Relaxed structures: I41/amd Zr9S2(001) on Cmcm TaB(010)

1 cell of Zr9S2(001) on 9 of TaB(010), with [010] along [001]; the film is strained by +0.3% and −3.4% in the plane and +1.5% along its normal. The learned potential PET-MAD placed the film on the substrate, for up to three pairs of terminations. DFT then relaxed up to 6 Å on each side of the interface, with the rest of the substrate held and the rest of the film rigid, and the same atoms of each slab alone.

The strained slab of I41/amd Zr9S2(001) alone (12 S and 54 Zr atoms), relaxed in r2SCAN+rVV10:
66
Lattice="9.4509 0 0 0 9.8186 0 0 0 26.88" pbc="T T F"
Zr 7.722 3.129 6.731
Zr 7.72 6.699 6.731
Zr 7.716 0.004 7.476
Zr 0.699 1.774 7.567
Zr 5.292 1.798 7.566
Zr 5.29 8.033 7.562
Zr 0.697 8.051 7.57
Zr 2.998 0.006 8.361
Zr 2.991 3.549 8.675
Zr 6.087 4.915 8.667
Zr 9.351 4.914 8.667
Zr 2.992 6.281 8.676
Zr 7.717 2.255 9.632
Zr 7.717 7.574 9.633
S 0.835 2.654 9.989
S 5.147 2.67 9.992
S 0.837 7.161 9.991
S 5.149 7.173 9.99
Zr 5.628 0.013 10.296
Zr 0.356 9.816 10.3
Zr 2.993 1.725 11.107
Zr 2.99 8.104 11.107
Zr 1.544 4.902 11.389
Zr 4.438 4.927 11.391
Zr 7.719 4.917 12.244
Zr 9.419 2.43 12.436
Zr 6.015 2.492 12.438
Zr 9.421 7.341 12.438
Zr 6.013 7.397 12.439
Zr 7.716 0.008 12.624
Zr 4.403 0.024 13.438
Zr 1.578 9.807 13.438
Zr 2.992 3.239 13.762
Zr 2.99 6.588 13.761
Zr 0.352 4.886 14.566
Zr 5.631 4.942 14.566
S 0.831 2.24 14.869
S 5.134 2.254 14.87
S 0.852 7.576 14.87
S 5.151 7.586 14.868
Zr 7.691 2.706 15.222
Zr 7.743 7.121 15.216
Zr 6.085 0.008 15.975
Zr 9.342 0 15.974
Zr 2.99 1.412 16.328
Zr 2.998 8.411 16.326
Zr 0.582 3.051 17.341
Zr 5.392 3.059 17.343
Zr 0.589 6.77 17.345
Zr 5.401 6.779 17.344
Zr 2.991 4.913 17.353
Zr 7.721 4.913 17.43
Zr 7.712 1.39 18.273
Zr 7.718 8.439 18.274
Zr 1.215 0.006 18.631
Zr 4.759 0.007 18.63
Zr 2.987 2.467 19.266
Zr 2.988 7.368 19.263
Zr 1.119 4.916 19.848
Zr 4.86 4.918 19.845
S 0.511 2.292 19.925
S 5.466 2.293 19.927
S 0.515 7.541 19.936
S 5.464 7.539 19.932
Zr 7.715 3.533 20.161
Zr 7.717 6.305 20.155

The interface (54 B, 12 S, 54 Ta and 54 Zr atoms), relaxed in r2SCAN+rVV10:
174
Lattice="9.4509 0 0 0 9.8186 0 0 0 40.32" pbc="T T F"
B 0.791 -0.001 7.076
B 3.941 -0.001 7.076
B 7.091 -0.001 7.076
B 0.791 3.272 7.076
B 3.941 3.272 7.076
B 7.091 3.272 7.076
B 0.791 6.545 7.076
B 3.941 6.545 7.076
B 7.091 6.545 7.076
Ta 2.366 1.635 7.452
Ta 5.516 1.635 7.452
Ta 8.666 1.635 7.452
Ta 2.366 4.908 7.452
Ta 5.516 4.908 7.452
Ta 8.666 4.908 7.452
Ta 2.366 8.181 7.452
Ta 5.516 8.181 7.452
Ta 8.666 8.181 7.452
Ta 0.788 3.272 9.356
Ta 3.939 3.272 9.356
Ta 7.089 3.272 9.356
Ta 0.788 6.545 9.356
Ta 3.939 6.545 9.356
Ta 7.089 6.545 9.356
Ta 0.788 9.817 9.356
Ta 3.939 9.817 9.356
Ta 7.089 9.817 9.356
B 2.363 1.635 10.034
B 5.513 1.635 10.034
B 8.663 1.635 10.034
B 2.363 4.908 10.034
B 5.513 4.908 10.034
B 8.663 4.908 10.034
B 2.363 8.181 10.034
B 5.513 8.181 10.034
B 8.663 8.181 10.034
B 0.787 1.636 11.116
B 3.938 1.636 11.116
B 7.088 1.636 11.116
B 0.787 4.909 11.116
B 3.938 4.909 11.116
B 7.088 4.909 11.116
B 0.787 8.182 11.116
B 3.938 8.182 11.116
B 7.088 8.182 11.116
Ta 2.363 0 11.835
Ta 5.513 0 11.835
Ta 8.663 0 11.835
Ta 2.363 3.273 11.835
Ta 5.513 3.273 11.835
Ta 8.663 3.273 11.835
Ta 2.363 6.546 11.835
Ta 5.513 6.546 11.835
Ta 8.663 6.546 11.835
Ta 0.806 1.635 13.625
Ta 7.065 1.637 13.62
Ta 0.808 4.909 13.627
Ta 7.065 4.909 13.629
Ta 0.806 8.183 13.625
Ta 7.065 8.181 13.621
Ta 3.938 1.636 13.665
Ta 3.936 4.909 13.659
Ta 3.938 8.182 13.665
B 8.656 0 14.288
B 8.662 3.272 14.301
B 8.662 6.546 14.301
B 2.367 0 14.41
B 5.508 0 14.412
B 2.373 3.272 14.414
B 5.499 3.273 14.417
B 2.373 6.546 14.414
B 5.499 6.545 14.417
B 7.066 0 15.434
B 0.808 3.269 15.443
B 7.062 3.269 15.445
B 0.808 6.548 15.443
B 7.062 6.549 15.445
B 0.808 0 15.46
B 3.936 0 15.502
B 3.938 3.272 15.501
B 3.938 6.546 15.501
Ta 8.662 1.626 16.025
Ta 8.66 4.909 16.039
Ta 8.663 8.192 16.026
Ta 2.369 1.638 16.225
Ta 5.503 1.632 16.227
Ta 2.372 4.909 16.235
Ta 5.502 4.909 16.241
Ta 2.369 8.18 16.225
Ta 5.503 8.186 16.227
Ta 0.744 3.276 17.971
Ta 7.13 3.268 17.966
Ta 0.744 6.541 17.971
Ta 7.13 6.55 17.966
Ta 0.784 0 18.087
Ta 3.927 -0.001 18.13
Ta 7.055 -0.001 18.219
B 8.65 1.612 18.154
Ta 3.933 3.269 18.199
B 8.658 4.909 18.25
Ta 3.933 6.548 18.199
B 8.651 8.206 18.155
B 2.352 1.666 18.733
B 5.486 1.67 18.715
B 5.485 8.147 18.714
B 2.351 8.151 18.736
B 2.349 4.908 18.815
B 5.548 4.909 18.837
Zr 8.721 1.718 20.287
Zr 8.724 8.1 20.287
Zr 8.628 4.908 20.518
Zr 1.779 3.226 20.7
Zr 6.12 3.167 20.691
Zr 1.781 6.586 20.699
Zr 6.123 6.653 20.692
Zr 3.959 4.909 20.863
Zr 3.945 1.326 21.009
Zr 3.946 8.49 21.01
Zr 6.973 0 22.059
Zr 1.018 9.817 22.061
Zr 8.706 2.723 22.878
Zr 8.704 7.094 22.877
S 1.867 2.259 23.092
S 6.112 2.262 23.108
S 1.863 7.547 23.091
S 6.106 7.568 23.107
Zr 1.319 4.902 23.442
Zr 6.624 4.916 23.427
Zr 3.984 3.186 24.163
Zr 3.983 6.631 24.164
Zr 2.575 9.804 24.547
Zr 5.383 0.013 24.553
Zr 8.711 0.002 25.34
Zr 0.962 2.426 25.534
Zr 7.005 2.482 25.536
Zr 0.96 7.334 25.533
Zr 7.007 7.396 25.534
Zr 8.708 4.911 25.721
Zr 2.57 4.892 26.534
Zr 5.395 4.928 26.535
Zr 3.982 1.673 26.858
Zr 3.984 8.143 26.858
Zr 6.623 0.027 27.662
Zr 1.345 9.789 27.663
S 1.844 2.661 27.967
S 6.143 2.671 27.964
S 1.823 7.143 27.966
S 6.126 7.157 27.967
Zr 8.735 2.206 28.313
Zr 8.683 7.61 28.319
Zr 0.884 4.904 29.07
Zr 7.077 4.912 29.072
Zr 3.99 3.496 29.422
Zr 3.982 6.315 29.425
Zr 1.581 1.855 30.441
Zr 6.393 1.864 30.44
Zr 1.574 7.955 30.438
Zr 6.384 7.962 30.44
Zr 3.983 9.816 30.449
Zr 8.713 9.817 30.527
Zr 8.71 3.524 31.371
Zr 8.704 6.294 31.37
Zr 2.207 4.909 31.727
Zr 5.751 4.911 31.726
Zr 3.98 2.453 32.36
Zr 3.978 7.37 32.363
Zr 2.111 0.001 32.945
Zr 5.852 0.003 32.941
S 1.508 2.626 33.033
S 6.456 2.624 33.029
S 1.503 7.195 33.022
S 6.458 7.197 33.024
Zr 8.709 1.39 33.252
Zr 8.707 8.436 33.258

The interface (54 B, 12 S, 54 Ta and 54 Zr atoms), relaxed in r2SCAN+rVV10:
174
Lattice="9.4509 0 0 0 9.8186 0 0 0 40.32" pbc="T T F"
Ta 0.785 -0.001 6.912
Ta 3.935 -0.001 6.912
Ta 7.086 -0.001 6.912
Ta 0.785 3.272 6.912
Ta 3.935 3.272 6.912
Ta 7.086 3.272 6.912
Ta 0.785 6.545 6.912
Ta 3.935 6.545 6.912
Ta 7.086 6.545 6.912
B 2.361 1.633 7.669
B 5.511 1.633 7.669
B 8.662 1.633 7.669
B 2.361 4.906 7.669
B 5.511 4.906 7.669
B 8.662 4.906 7.669
B 2.361 8.179 7.669
B 5.511 8.179 7.669
B 8.662 8.179 7.669
B 0.786 1.635 8.646
B 3.937 1.635 8.646
B 7.087 1.635 8.646
B 0.786 4.908 8.646
B 3.937 4.908 8.646
B 7.087 4.908 8.646
B 0.786 8.181 8.646
B 3.937 8.181 8.646
B 7.087 8.181 8.646
Ta 2.364 3.271 9.406
Ta 5.514 3.271 9.406
Ta 8.664 3.271 9.406
Ta 2.364 6.544 9.406
Ta 5.514 6.544 9.406
Ta 8.664 6.544 9.406
Ta 2.364 9.816 9.406
Ta 5.514 9.816 9.406
Ta 8.664 9.816 9.406
Ta 0.788 1.637 11.212
Ta 3.938 1.637 11.212
Ta 7.089 1.637 11.212
Ta 0.788 4.91 11.212
Ta 3.938 4.91 11.212
Ta 7.089 4.91 11.212
Ta 0.788 8.183 11.212
Ta 3.938 8.183 11.212
Ta 7.089 8.183 11.212
B 2.363 0 11.94
B 5.513 0 11.94
B 8.663 0 11.94
B 2.363 3.273 11.94
B 5.513 3.273 11.94
B 8.663 3.273 11.94
B 2.363 6.546 11.94
B 5.513 6.546 11.94
B 8.663 6.546 11.94
B 0.788 0 12.985
B 3.938 0 12.985
B 7.088 0 12.985
B 0.788 3.273 12.985
B 3.938 3.273 12.985
B 7.088 3.273 12.985
B 0.788 6.546 12.985
B 3.938 6.546 12.985
B 7.088 6.546 12.985
Ta 2.364 1.635 13.715
Ta 5.513 1.633 13.718
Ta 8.66 1.635 13.706
Ta 2.364 4.911 13.715
Ta 5.513 4.912 13.718
Ta 8.66 4.911 13.706
Ta 2.367 8.182 13.71
Ta 5.517 8.182 13.723
Ta 8.665 8.182 13.714
Ta 0.759 3.273 15.517
Ta 7.092 3.273 15.54
Ta 0.782 6.552 15.524
Ta 0.782 9.813 15.524
Ta 7.104 0.002 15.559
Ta 3.932 3.273 15.56
Ta 3.938 6.549 15.551
Ta 7.104 6.544 15.559
Ta 3.938 9.815 15.551
B 2.348 1.623 16.277
B 5.519 1.633 16.286
B 8.657 1.646 16.299
B 2.348 4.923 16.277
B 5.519 4.913 16.286
B 8.657 4.901 16.299
B 2.367 8.182 16.284
B 5.517 8.182 16.312
B 8.677 8.182 16.341
B 0.769 1.648 17.222
B 0.769 4.899 17.222
B 7.103 1.638 17.285
B 7.103 4.907 17.286
B 0.78 8.182 17.258
B 3.954 8.182 17.329
B 7.135 8.182 17.33
B 3.909 1.622 17.355
B 3.909 4.924 17.356
Ta 2.294 3.273 17.992
Ta 5.478 3.273 18.047
Ta 5.523 0.017 18.07
Ta 5.524 6.529 18.07
Ta 2.322 6.582 18.084
Ta 2.322 9.783 18.085
Ta 8.792 0.05 18.159
Ta 8.604 3.273 18.164
Ta 8.792 6.496 18.16
Zr 7.192 8.184 19.815
Zr 3.674 1.664 20.06
Zr 3.673 4.883 20.06
S 1.128 0.706 20.178
S 1.128 5.846 20.179
Zr 4.072 8.183 20.192
S 5.975 0.569 20.51
S 5.973 5.981 20.513
Zr 1.021 3.276 20.753
Zr 6.242 3.275 20.874
Zr 0.57 8.185 21.145
Zr 8.313 1.157 21.396
Zr 8.313 5.392 21.395
Zr 6.786 8.177 22.287
Zr 1.818 0.789 22.757
Zr 1.809 5.765 22.758
Zr 5.183 0.83 22.9
Zr 5.17 5.708 22.9
Zr 3.462 3.273 23.007
Zr 3.51 8.182 23.142
Zr 0.186 3.278 23.786
Zr 6.875 3.271 23.867
Zr 8.284 0.046 24.221
Zr 8.274 6.502 24.227
Zr 1.454 8.212 25.011
Zr 5.627 8.155 25.012
S 0.975 1.038 25.313
S 6.126 1.027 25.316
S 0.958 5.524 25.315
S 6.106 5.509 25.314
Zr 3.567 0.572 25.662
Zr 3.515 5.976 25.668
Zr 1.914 3.272 26.416
Zr 5.167 3.275 26.415
Zr 8.287 1.852 26.734
Zr 8.252 4.694 26.735
Zr 8.267 8.184 27.601
Zr 1.206 0.161 27.749
Zr 5.932 0.157 27.748
Zr 1.149 6.39 27.75
Zr 5.88 6.389 27.752
Zr 3.543 8.18 27.907
Zr 3.554 1.82 28.813
Zr 3.532 4.726 28.816
Zr 0.467 3.276 29.089
Zr 6.619 3.279 29.095
Zr 8.274 0.571 29.904
Zr 8.259 5.982 29.907
S 1.422 1.032 30.201
S 5.674 1.027 30.204
S 1.407 5.529 30.208
S 5.659 5.523 30.207
Zr 1.061 8.189 30.447
Zr 6.017 8.186 30.45
Zr 2.199 3.276 31.527
Zr 4.877 3.273 31.528
Zr 3.544 0.07 31.555
Zr 3.539 6.481 31.556
Zr 8.279 3.283 31.872
Zr 0.511 0.842 32.606
Zr 6.561 0.841 32.617
Zr 0.503 5.712 32.62
Zr 6.566 5.71 32.618
Zr 8.265 8.19 32.556
Zr 5.269 8.186 33.448
Zr 1.803 8.188 33.451

The strained slab of I41/amd Zr9S2(001) alone (12 S and 54 Zr atoms), relaxed in r2SCAN+rVV10:
66
Lattice="9.4509 0 0 0 9.8186 0 0 0 26.88" pbc="T T F"
Zr 2.116 8.187 6.645
Zr 4.84 8.185 6.645
S 0.969 0.699 6.968
S 5.99 0.696 6.969
Zr 3.48 1.442 6.971
Zr 3.477 5.112 6.971
S 0.967 5.858 6.971
S 5.988 5.855 6.971
Zr 1.08 3.278 7.573
Zr 5.877 3.276 7.573
Zr 8.204 1.403 8.264
Zr 8.203 5.15 8.265
Zr 0.151 8.189 8.645
Zr 6.805 8.181 8.646
Zr 3.478 8.187 9.4
Zr 1.719 0.805 9.547
Zr 5.246 0.797 9.548
Zr 3.478 3.276 9.521
Zr 5.236 5.747 9.549
Zr 1.712 5.756 9.549
Zr 0.155 3.279 10.557
Zr 6.802 3.274 10.558
Zr 8.208 0.057 10.882
Zr 8.199 6.495 10.884
Zr 1.392 8.214 11.696
Zr 5.564 8.158 11.697
S 0.912 1.04 11.999
S 6.064 1.029 12.001
S 0.895 5.526 12.001
S 6.043 5.512 12
Zr 3.504 0.574 12.347
Zr 3.453 5.978 12.353
Zr 1.851 3.274 13.101
Zr 5.104 3.277 13.101
Zr 8.224 1.854 13.419
Zr 8.189 4.696 13.421
Zr 8.204 8.187 14.287
Zr 1.144 0.163 14.434
Zr 5.869 0.16 14.434
Zr 1.086 6.393 14.435
Zr 5.817 6.392 14.437
Zr 3.48 8.182 14.593
Zr 3.492 1.822 15.499
Zr 3.469 4.728 15.501
Zr 0.404 3.279 15.775
Zr 6.557 3.282 15.78
Zr 8.211 0.573 16.59
Zr 8.196 5.984 16.593
S 1.359 1.034 16.887
S 5.612 1.029 16.89
S 1.344 5.531 16.894
S 5.597 5.525 16.892
Zr 0.999 8.191 17.133
Zr 5.955 8.188 17.135
Zr 3.481 0.073 18.241
Zr 2.136 3.279 18.213
Zr 4.814 3.275 18.214
Zr 3.477 6.483 18.241
Zr 8.216 3.286 18.557
Zr 8.203 8.192 19.241
Zr 0.448 0.844 19.292
Zr 6.498 0.844 19.303
Zr 0.44 5.715 19.306
Zr 6.504 5.712 19.303
Zr 1.741 8.19 20.137
Zr 5.207 8.188 20.133
